Relaxed surfaces of LiTlBr4 (P21/c)

Miller indices refer to the conventional cell with roughly a = 7.6 Å, b = 6.8 Å, c = 13.8 Å, beta = 92.8°. A slab's termination, or an adsorbate's site, needn't be the most stable one. Unless it was free, the lattice is the bulk crystal's, which may come from another functional.

A (102) slab (48 Br, 12 Li and 12 Tl atoms), relaxed in r2SCAN+rVV10:
72
Lattice="6.6473 0 0 0 21.2211 0 0 0 30.6906" pbc="T T F"
Br 5.358 9.354 7.779
Br 4.613 19.965 7.779
Li 6.511 7.21 8.03
Li 3.46 17.821 8.03
Br 2.216 7.244 8.778
Br 1.108 17.854 8.778
Br 5.55 5.323 9.275
Br 4.421 15.934 9.275
Br 2.358 3.176 9.973
Br 0.965 13.786 9.973
Tl 5.291 9.868 10.345
Tl 4.68 20.479 10.345
Tl 1.26 5.441 10.475
Tl 2.064 16.052 10.475
Br 5.642 1.601 10.663
Br 4.329 12.211 10.663
Br 1.082 10.132 11.344
Br 2.242 20.743 11.344
Br 4.443 8.029 11.923
Br 5.528 18.639 11.923
Li 3.304 2.014 12.208
Li 0.02 12.625 12.208
Br 4.57 4.343 12.75
Br 5.401 14.953 12.75
Br 1.241 6.285 12.895
Br 2.083 16.895 12.895
Li 6.577 8.617 13.435
Li 3.394 19.227 13.435
Br 1.204 2.573 13.777
Br 2.12 13.183 13.777
Br 4.483 0.462 14.273
Br 5.488 11.072 14.273
Br 2.175 9.108 15.022
Br 1.149 19.719 15.022
Tl 4.483 4.993 15.216
Tl 5.488 15.603 15.216
Tl 2.164 0.878 15.475
Tl 1.16 11.489 15.475
Br 5.499 7.373 15.669
Br 4.472 17.984 15.669
Br 2.164 5.409 16.417
Br 1.159 16.02 16.417
Br 5.443 3.298 16.914
Br 4.528 13.909 16.914
Li 3.253 7.865 17.255
Li 0.07 18.475 17.255
Br 4.564 10.197 17.796
Br 5.407 20.807 17.796
Br 2.078 1.528 17.94
Br 1.246 12.139 17.94
Li 3.343 3.857 18.482
Li 6.628 14.467 18.482
Br 1.119 8.453 18.768
Br 2.205 19.063 18.768
Br 4.405 6.349 19.347
Br 5.566 16.96 19.347
Br 1.005 4.27 20.028
Br 2.318 14.881 20.028
Tl 5.387 0.43 20.216
Tl 4.584 11.04 20.216
Tl 1.968 6.613 20.346
Tl 1.356 17.224 20.346
Br 4.289 2.695 20.718
Br 5.682 13.306 20.718
Br 1.097 0.548 21.415
Br 2.227 11.158 21.415
Br 5.54 9.238 21.913
Br 4.431 19.848 21.913
Li 3.187 9.271 22.661
Li 0.137 19.882 22.661
Br 2.034 7.127 22.912
Br 1.29 17.738 22.912

A (10-1) slab (32 Br, 8 Li and 8 Tl atoms), relaxed in r2SCAN+rVV10 with the first 24 atoms held:
48
Lattice="6.6473 0 0 0 15.4761 0 0 0 30.0317" pbc="T T F"
Br 4.552 1.119 12.299
Br 5.487 12.288 12.316
Br 5.511 4.687 12.388
Br 4.477 8.47 12.514
Tl 1.177 3.595 13.07
Li 3.415 10.904 13.246
Li 0.092 7.046 13.346
Tl 4.501 14.355 13.522
Br 1.153 9.48 14.079
Br 2.187 13.263 14.204
Br 1.228 1.355 14.293
Br 2.163 5.662 14.276
Br 5.419 7.102 15.738
Br 4.484 2.796 15.756
Br 4.46 10.67 15.827
Br 5.494 14.453 15.953
Tl 2.147 9.578 16.51
Li 6.556 1.412 16.686
Li 3.232 13.029 16.785
Tl 5.47 4.863 16.961
Br 2.17 15.464 17.518
Br 1.137 3.771 17.644
Br 2.095 7.338 17.733
Br 1.161 11.645 17.715
Br 0.865 12.957 7.073
Br 5.547 10.48 8.625
Br 4.673 6.184 8.93
Br 4.246 14.414 9.048
Tl 1.975 13.099 9.345
Li 0.037 5.2 10.13
Tl 5.441 8.441 10.066
Li 3.01 0.752 10.308
Br 2.031 3.417 10.549
Br 1.16 7.362 10.834
Br 2.141 10.947 10.779
Br 0.936 15.031 10.854
Br 5.487 1.095 19.198
Br 5.711 8.903 19.178
Br 4.506 12.986 19.253
Br 4.616 5.041 19.482
Li 3.637 7.706 19.724
Li 6.61 3.257 19.901
Tl 1.206 0.016 19.966
Tl 4.672 10.835 20.687
Br 2.401 9.519 20.984
Br 1.974 2.273 21.101
Br 1.101 13.453 21.407
Br 5.783 10.976 22.958
